Relaxed structures from a DFT study of OSiO adsorbed on Al-terminated Al3Ta(110)

They can include metastable forms and reference structures, such as a clean host or a free molecule. Learned potentials proposed many of the starting structures, and made any amorphous part.

A slab (Al66O2SiTa18), relaxed in rev-vdW-DF2 with the first 48 atoms held:
87
Lattice="10.8783 0 0 -2.7196 12.8247 0 0 0 22.5" pbc="T T F"
Al 1.36 2.138 6
Al 4.079 2.138 6
Al 6.799 2.138 6
Al 9.518 2.138 6
Al -1.36 6.412 6
Al 1.36 6.412 6
Al 4.079 6.412 6
Al 6.799 6.412 6
Al -1.36 10.687 6
Al 1.36 10.687 6
Al 4.079 10.687 6
Al 6.799 10.687 6
Al 0 0 7.36
Ta 2.72 0 7.36
Al 5.439 0 7.36
Ta 8.159 0 7.36
Ta 0 4.275 7.36
Al 2.72 4.275 7.36
Ta 5.439 4.275 7.36
Al 8.159 4.275 7.36
Al 0 8.55 7.36
Ta 2.72 8.55 7.36
Al 5.439 8.55 7.36
Ta 8.159 8.55 7.36
Al 1.36 2.138 8.72
Al 4.079 2.138 8.72
Al 6.799 2.138 8.72
Al 9.518 2.138 8.72
Al -1.36 6.412 8.72
Al 1.36 6.412 8.72
Al 4.079 6.412 8.72
Al 6.799 6.412 8.72
Al -1.36 10.687 8.72
Al 1.36 10.687 8.72
Al 4.079 10.687 8.72
Al 6.799 10.687 8.72
Ta 0 0 10.079
Al 2.72 0 10.079
Ta 5.439 0 10.079
Al 8.159 0 10.079
Al 0 4.275 10.079
Ta 2.72 4.275 10.079
Al 5.439 4.275 10.079
Ta 8.159 4.275 10.079
Ta 0 8.55 10.079
Al 2.72 8.55 10.079
Ta 5.439 8.55 10.079
Al 8.159 8.55 10.079
Al 1.366 2.132 11.393
Al 6.8 2.138 11.378
Al 9.523 2.134 11.414
Al -1.355 6.417 11.412
Al 1.368 6.417 11.394
Al 6.799 6.412 11.379
Al -1.365 10.688 11.412
Al 1.355 10.69 11.419
Al 4.078 10.682 11.419
Al 6.797 10.688 11.41
Al 4.082 2.139 11.477
Al 4.081 6.41 11.476
Ta 2.703 0.01 12.801
Ta 0.022 4.277 12.784
Ta 5.471 4.274 12.805
Ta 2.703 8.536 12.802
Ta 8.158 8.559 12.784
Ta 5.436 12.821 12.784
Al 2.732 4.272 12.912
Al 8.198 4.276 12.973
Al -0.015 8.569 12.998
Al 5.44 8.554 13.014
Al 2.722 12.814 13.016
Al 8.141 12.812 12.994
Al 1.307 2.114 14.016
Al 6.828 2.133 13.977
Al 1.306 6.435 14.015
Al 6.83 6.42 13.979
Al 9.515 2.132 14.056
Al 9.514 6.42 14.053
Al -1.359 10.702 14.054
Al 1.356 10.684 14.065
Al 4.067 10.679 14.064
Al 6.79 10.685 14.053
Al 4.019 1.932 14.289
Al 4.024 6.613 14.287
Si 4.623 4.273 15.175
O 4.14 2.871 15.853
O 4.135 5.674 15.852

A slab (Al66O2SiTa18), relaxed in rev-vdW-DF2 with the first 48 atoms held:
87
Lattice="10.8783 0 0 -2.7196 12.8247 0 0 0 22.5" pbc="T T F"
Al 1.36 2.138 6
Al 4.079 2.138 6
Al 6.799 2.138 6
Al 9.518 2.138 6
Al -1.36 6.412 6
Al 1.36 6.412 6
Al 4.079 6.412 6
Al 6.799 6.412 6
Al -1.36 10.687 6
Al 1.36 10.687 6
Al 4.079 10.687 6
Al 6.799 10.687 6
Al 0 0 7.36
Ta 2.72 0 7.36
Al 5.439 0 7.36
Ta 8.159 0 7.36
Ta 0 4.275 7.36
Al 2.72 4.275 7.36
Ta 5.439 4.275 7.36
Al 8.159 4.275 7.36
Al 0 8.55 7.36
Ta 2.72 8.55 7.36
Al 5.439 8.55 7.36
Ta 8.159 8.55 7.36
Al 1.36 2.138 8.72
Al 4.079 2.138 8.72
Al 6.799 2.138 8.72
Al 9.518 2.138 8.72
Al -1.36 6.412 8.72
Al 1.36 6.412 8.72
Al 4.079 6.412 8.72
Al 6.799 6.412 8.72
Al -1.36 10.687 8.72
Al 1.36 10.687 8.72
Al 4.079 10.687 8.72
Al 6.799 10.687 8.72
Ta 0 0 10.079
Al 2.72 0 10.079
Ta 5.439 0 10.079
Al 8.159 0 10.079
Al 0 4.275 10.079
Ta 2.72 4.275 10.079
Al 5.439 4.275 10.079
Ta 8.159 4.275 10.079
Ta 0 8.55 10.079
Al 2.72 8.55 10.079
Ta 5.439 8.55 10.079
Al 8.159 8.55 10.079
Al 1.361 2.135 11.411
Al 9.516 2.139 11.364
Al 4.083 2.15 11.411
Al 1.361 6.413 11.41
Al 4.083 6.412 11.419
Al 6.8 6.413 11.428
Al 9.516 6.412 11.419
Al -1.361 10.675 11.41
Al 1.36 10.688 11.411
Al 4.083 10.687 11.364
Al 6.797 2.147 11.474
Al 6.803 10.677 11.474
Ta 8.161 0 12.724
Ta 2.722 0 12.772
Ta 0.002 4.277 12.786
Ta 5.436 4.266 12.823
Ta 2.724 8.549 12.787
Ta 8.167 8.559 12.823
Al 5.426 0.065 12.94
Al -2.7 12.759 12.938
Al 2.717 4.278 13.009
Al 0.008 8.547 13.009
Al 8.144 4.229 13.066
Al 5.459 8.596 13.068
Al 9.586 2.142 13.948
Al 4.019 10.685 13.948
Al 1.374 2.123 14.049
Al 4.061 2.146 14.048
Al -1.335 10.679 14.048
Al 1.352 10.702 14.049
Al 1.363 6.413 14.051
Al 4.09 6.413 14.054
Al 6.802 6.412 14.073
Al 9.514 6.412 14.054
Al 6.772 2.092 14.326
Al 6.833 10.736 14.328
Si 8.165 0.003 15.205
O 7.321 1.211 15.902
O 6.295 11.625 15.903

A slab (Al66O2SiTa18), relaxed in rev-vdW-DF2 with the first 48 atoms held:
87
Lattice="10.8783 0 0 -2.7196 12.8247 0 0 0 22.5" pbc="T T F"
Al 1.36 2.138 6
Al 4.079 2.138 6
Al 6.799 2.138 6
Al 9.518 2.138 6
Al -1.36 6.412 6
Al 1.36 6.412 6
Al 4.079 6.412 6
Al 6.799 6.412 6
Al -1.36 10.687 6
Al 1.36 10.687 6
Al 4.079 10.687 6
Al 6.799 10.687 6
Al 0 0 7.36
Ta 2.72 0 7.36
Al 5.439 0 7.36
Ta 8.159 0 7.36
Ta 0 4.275 7.36
Al 2.72 4.275 7.36
Ta 5.439 4.275 7.36
Al 8.159 4.275 7.36
Al 0 8.55 7.36
Ta 2.72 8.55 7.36
Al 5.439 8.55 7.36
Ta 8.159 8.55 7.36
Al 1.36 2.138 8.72
Al 4.079 2.138 8.72
Al 6.799 2.138 8.72
Al 9.518 2.138 8.72
Al -1.36 6.412 8.72
Al 1.36 6.412 8.72
Al 4.079 6.412 8.72
Al 6.799 6.412 8.72
Al -1.36 10.687 8.72
Al 1.36 10.687 8.72
Al 4.079 10.687 8.72
Al 6.799 10.687 8.72
Ta 0 0 10.079
Al 2.72 0 10.079
Ta 5.439 0 10.079
Al 8.159 0 10.079
Al 0 4.275 10.079
Ta 2.72 4.275 10.079
Al 5.439 4.275 10.079
Ta 8.159 4.275 10.079
Ta 0 8.55 10.079
Al 2.72 8.55 10.079
Ta 5.439 8.55 10.079
Al 8.159 8.55 10.079
Al 1.352 2.148 11.427
Al 4.072 2.141 11.424
Al 6.781 2.122 11.439
Al 1.349 6.399 11.429
Al 4.071 6.41 11.423
Al 6.783 6.429 11.438
Al -1.348 10.683 11.408
Al 1.373 10.701 11.409
Al 4.08 10.684 11.411
Al 6.797 10.68 11.409
Al 9.511 2.134 11.456
Al 9.512 6.416 11.457
Al 8.061 4.275 12.653
Ta 5.404 4.275 12.783
Ta 8.157 8.546 12.773
Ta 2.736 8.562 12.791
Ta 0.021 12.823 12.787
Ta 5.433 12.819 12.774
Ta -0.086 4.274 12.943
Al 5.451 0.023 13.025
Al 5.451 8.532 13.032
Al 0.03 8.629 12.954
Al -2.689 12.738 12.96
Al 2.684 4.276 13.055
Al 1.37 2.077 14.077
Al 4.084 2.155 14.068
Al 4.086 6.396 14.067
Al 1.373 6.476 14.08
Al -1.362 10.676 14.062
Al 1.374 10.696 14.057
Al 4.101 10.703 14.051
Al 6.803 10.672 14.056
Al 9.555 1.838 14.177
Al 6.864 2.218 14.179
Al 6.862 6.33 14.177
Al -1.324 6.715 14.186
Si 9.206 4.275 14.919
O 8.394 2.838 15.357
O 8.39 5.708 15.359
